Relaxed surfaces of W6MgO12 (R-3)

Miller indices refer to the conventional cell with roughly a = 10.3 Å, c = 7.3 Å. A slab's termination, or an adsorbate's site, needn't be the most stable one. Unless it was free, the lattice is the bulk crystal's, which may come from another functional.

A (11-20) slab (2 Mg, 24 O and 12 W atoms), relaxed in RPBE:
38
Lattice="6.5818 0 0 2.8547 6.9439 0 0 0 25.5561" pbc="T T F"
O 7.247 3.807 7.475
O 3.215 2.761 8.094
W 1.381 2.404 8.621
O 2.589 5.522 8.627
O 6.112 1.73 9.076
W 7.316 4.879 9.101
O 5.366 4.448 9.464
O 1.943 0.751 9.684
W 3.251 3.954 9.651
Mg 6.571 0.014 10.135
W 6.197 2.991 10.633
O 7.487 6.188 10.564
O 4.079 2.533 10.852
W 2.124 2.012 11.194
O 3.328 5.268 11.237
O 6.804 1.455 11.654
W 8.127 4.624 11.691
O 6.202 4.331 12.223
O 2.598 0.409 12.644
O 2.12 3.063 12.912
O 7.953 6.084 13.334
O 4.496 2.017 13.902
W 6.028 5.791 13.866
O 4.245 5.148 14.32
W 2.594 1.46 14.362
O 0.64 0.939 14.704
W 5.103 0.481 14.923
O 6.667 4.228 14.992
Mg 4.729 3.458 15.421
O 2.775 2.721 15.872
W 4.322 6.462 15.905
O 8.788 5.968 16.092
O 5.188 1.742 16.48
W 6.838 5.537 16.455
W 3.338 1.068 16.935
O 4.984 4.894 16.93
O 1.504 0.711 17.462
O 6.908 6.608 18.081

A (11-20) slab with H added as an adsorbate (1 H, 2 Mg, 24 O and 12 W atoms), relaxed in RPBE with the first 26 atoms held:
39
Lattice="6.5818 0 0 2.8547 6.9439 0 0 0 25.5561" pbc="T T F"
O 7.247 3.807 6.225
O 3.215 2.761 6.844
W 1.381 2.404 7.371
O 2.589 5.522 7.377
O 6.112 1.73 7.826
W 7.316 4.879 7.851
O 5.366 4.448 8.214
O 1.943 0.751 8.434
W 3.251 3.954 8.401
Mg 6.571 0.014 8.885
O 7.487 6.188 9.314
W 6.197 2.991 9.383
O 4.079 2.533 9.602
W 2.124 2.012 9.944
O 3.328 5.268 9.987
O 6.804 1.455 10.404
W 8.127 4.624 10.441
O 6.202 4.331 10.973
O 2.598 0.409 11.394
O 2.12 3.063 11.662
O 7.953 6.084 12.084
W 6.028 5.791 12.616
O 4.496 2.017 12.652
W 2.594 1.46 13.112
O 4.245 5.148 13.07
O 0.64 0.939 13.454
W 5.111 0.45 13.621
O 6.658 4.229 13.762
Mg 4.734 3.455 14.165
O 2.784 2.733 14.646
W 4.338 6.431 14.615
O 8.806 5.976 14.879
W 6.856 5.556 15.205
O 5.2 1.736 15.255
W 3.402 1.089 15.668
O 4.985 4.893 15.689
O 1.422 0.765 16.309
H 0.699 1.42 16.27
O 6.859 6.639 16.868

A (11-20) slab with H added as an adsorbate (1 H, 2 Mg, 24 O and 12 W atoms), relaxed in RPBE with the first 26 atoms held:
39
Lattice="6.5818 0 0 2.8547 6.9439 0 0 0 25.5561" pbc="T T F"
O 7.247 3.807 6.225
O 3.215 2.761 6.844
W 1.381 2.404 7.371
O 2.589 5.522 7.377
O 6.112 1.73 7.826
W 7.316 4.879 7.851
O 5.366 4.448 8.214
O 1.943 0.751 8.434
W 3.251 3.954 8.401
Mg 6.571 0.014 8.885
O 7.487 6.188 9.314
W 6.197 2.991 9.383
O 4.079 2.533 9.602
W 2.124 2.012 9.944
O 3.328 5.268 9.987
O 6.804 1.455 10.404
W 8.127 4.624 10.441
O 6.202 4.331 10.973
O 2.598 0.409 11.394
O 2.12 3.063 11.662
O 7.953 6.084 12.084
W 6.028 5.791 12.616
O 4.496 2.017 12.652
W 2.594 1.46 13.112
O 4.245 5.148 13.07
O 0.64 0.939 13.454
W 5.113 0.449 13.638
O 6.653 4.222 13.753
Mg 4.737 3.453 14.165
O 2.786 2.73 14.644
W 4.332 6.437 14.6
O 8.811 5.97 14.877
O 5.193 1.739 15.24
W 6.846 5.544 15.196
W 3.413 1.086 15.653
O 4.979 4.895 15.691
O 1.448 0.748 16.336
O 6.859 6.621 16.864
H 1.32 0.271 17.175

A (11-20) slab with H added as an adsorbate (1 H, 2 Mg, 24 O and 12 W atoms, net moment 1 μB), relaxed in RPBE with the first 26 atoms held:
39
Lattice="6.5818 0 0 2.8547 6.9439 0 0 0 25.5561" pbc="T T F"
O 7.247 3.807 6.225
O 3.215 2.761 6.844
W 1.381 2.404 7.371
O 2.589 5.522 7.377
O 6.112 1.73 7.826
W 7.316 4.879 7.851
O 5.366 4.448 8.214
O 1.943 0.751 8.434
W 3.251 3.954 8.401
Mg 6.571 0.014 8.885
O 7.487 6.188 9.314
W 6.197 2.991 9.383
O 4.079 2.533 9.602
W 2.124 2.012 9.944
O 3.328 5.268 9.987
O 6.804 1.455 10.404
W 8.127 4.624 10.441
O 6.202 4.331 10.973
O 2.598 0.409 11.394
O 2.12 3.063 11.662
O 7.953 6.084 12.084
W 6.028 5.791 12.616
O 4.496 2.017 12.652
W 2.594 1.46 13.112
O 4.245 5.148 13.07
O 0.64 0.939 13.454
W 5.089 0.477 13.666
O 6.644 4.235 13.762
Mg 4.728 3.454 14.201
O 2.772 2.741 14.593
W 4.268 6.451 14.669
O 8.799 5.956 14.847
O 5.223 1.729 15.208
W 6.848 5.543 15.229
W 3.372 1.134 15.742
O 4.97 4.905 15.679
O 1.518 0.693 16.175
O 6.887 6.573 16.842
H 3.609 2.295 17.04
